Relaxed surfaces of ZrNb2SiC (Cmcm)

Miller indices refer to the conventional cell with roughly a = 3.3 Å, b = 10.8 Å, c = 8.7 Å. A slab's termination, or an adsorbate's site, needn't be the most stable one. Unless it was free, the lattice is the bulk crystal's, which may come from another functional.

A (130) slab (8 C, 16 Nb, 8 Si and 8 Zr atoms), relaxed in RPBE:
40
Lattice="7.3321 0 0 0 8.6663 0 0 0 23.6534" pbc="T T F"
Si 1.864 6.5 7.481
Zr 4.583 6.5 7.795
C 4.964 0.024 8.11
C 4.964 4.309 8.11
Nb 7.109 4.801 8.139
Nb 7.109 8.199 8.139
Si 0.817 2.167 8.381
Nb 2.843 0.382 8.483
Nb 2.843 3.951 8.483
Zr 5.448 2.167 8.61
Si 6.857 6.5 10.018
Zr 2.247 6.5 10.211
Nb 4.855 4.779 10.428
Nb 4.855 8.22 10.428
C 2.672 0.01 10.612
C 2.672 4.323 10.612
Nb 0.494 0.449 10.802
Nb 0.494 3.884 10.802
Zr 3.153 2.167 11
Si 5.851 2.167 11.249
Si 4.544 6.5 12.405
Zr 7.241 6.5 12.653
Nb 2.568 4.782 12.851
Nb 2.568 8.217 12.851
C 0.391 4.343 13.041
C 0.391 8.656 13.041
Nb 5.539 0.446 13.225
Nb 5.539 3.887 13.225
Zr 0.815 2.167 13.442
Si 3.537 2.167 13.636
Zr 4.946 6.5 15.043
Nb 0.219 4.716 15.17
Nb 0.219 8.284 15.17
Si 2.246 6.5 15.272
Nb 3.285 0.467 15.514
Nb 3.285 3.866 15.514
C 5.431 4.357 15.543
C 5.431 8.642 15.543
Zr 5.811 2.167 15.858
Si 1.198 2.167 16.172

A (130) slab with H added as an adsorbate (8 C, 1 H, 16 Nb, 8 Si and 8 Zr atoms), relaxed in RPBE with the first 20 atoms held:
41
Lattice="7.3321 0 0 0 8.6663 0 0 0 23.6534" pbc="T T F"
Si 1.864 6.5 6.231
Zr 4.583 6.5 6.545
C 4.964 0.024 6.86
C 4.964 4.309 6.86
Nb 7.109 4.801 6.889
Nb 7.109 8.199 6.889
Si 0.817 2.167 7.131
Nb 2.843 0.382 7.233
Nb 2.843 3.951 7.233
Zr 5.448 2.167 7.36
Si 6.857 6.5 8.768
Zr 2.247 6.5 8.961
Nb 4.855 4.779 9.178
Nb 4.855 8.22 9.178
C 2.672 0.01 9.362
C 2.672 4.323 9.362
Nb 0.494 0.449 9.552
Nb 0.494 3.884 9.552
Zr 3.153 2.167 9.75
Si 5.851 2.167 9.999
Si 4.539 6.5 11.152
Zr 7.239 6.5 11.403
Nb 2.565 4.776 11.598
Nb 2.565 8.223 11.598
C 0.382 4.342 11.793
C 0.382 8.657 11.793
Nb 5.525 0.45 11.971
Nb 5.525 3.883 11.971
Zr 0.812 2.167 12.186
Si 3.521 2.167 12.38
Zr 4.929 6.5 13.791
Nb 0.212 4.715 13.922
Nb 0.212 8.285 13.922
Si 2.239 6.5 14.008
Nb 3.269 0.49 14.306
Nb 3.269 3.843 14.306
C 5.425 4.363 14.29
C 5.425 8.636 14.29
Zr 5.804 2.167 14.578
Si 1.13 2.167 14.909
H 3.847 2.167 15.3

A (130) slab with H added as an adsorbate (8 C, 1 H, 16 Nb, 8 Si and 8 Zr atoms), relaxed in RPBE with the first 20 atoms held:
41
Lattice="7.3321 0 0 0 8.6663 0 0 0 23.6534" pbc="T T F"
Si 1.864 6.5 6.231
Zr 4.583 6.5 6.545
C 4.964 0.024 6.86
C 4.964 4.309 6.86
Nb 7.109 4.801 6.889
Nb 7.109 8.199 6.889
Si 0.817 2.167 7.131
Nb 2.843 0.382 7.233
Nb 2.843 3.951 7.233
Zr 5.448 2.167 7.36
Si 6.857 6.5 8.768
Zr 2.247 6.5 8.961
Nb 4.855 4.779 9.178
Nb 4.855 8.22 9.178
C 2.672 0.01 9.362
C 2.672 4.323 9.362
Nb 0.494 0.449 9.552
Nb 0.494 3.884 9.552
Zr 3.153 2.167 9.75
Si 5.851 2.167 9.999
Si 4.535 6.5 11.163
Zr 7.228 6.5 11.386
Nb 2.563 4.778 11.601
Nb 2.563 8.221 11.601
C 0.387 4.352 11.808
C 0.387 8.648 11.808
Nb 5.535 0.461 11.983
Nb 5.535 3.872 11.983
Zr 0.803 2.167 12.175
Si 3.521 2.167 12.377
Zr 4.968 6.5 13.816
Nb 0.216 4.78 13.939
Nb 0.216 8.219 13.939
Si 2.282 6.5 14.02
C 5.398 0.012 14.274
Nb 3.276 0.462 14.252
Nb 3.276 3.871 14.252
C 5.398 4.321 14.274
Zr 5.826 2.167 14.626
H 6.879 6.5 14.679
Si 1.194 2.167 14.895
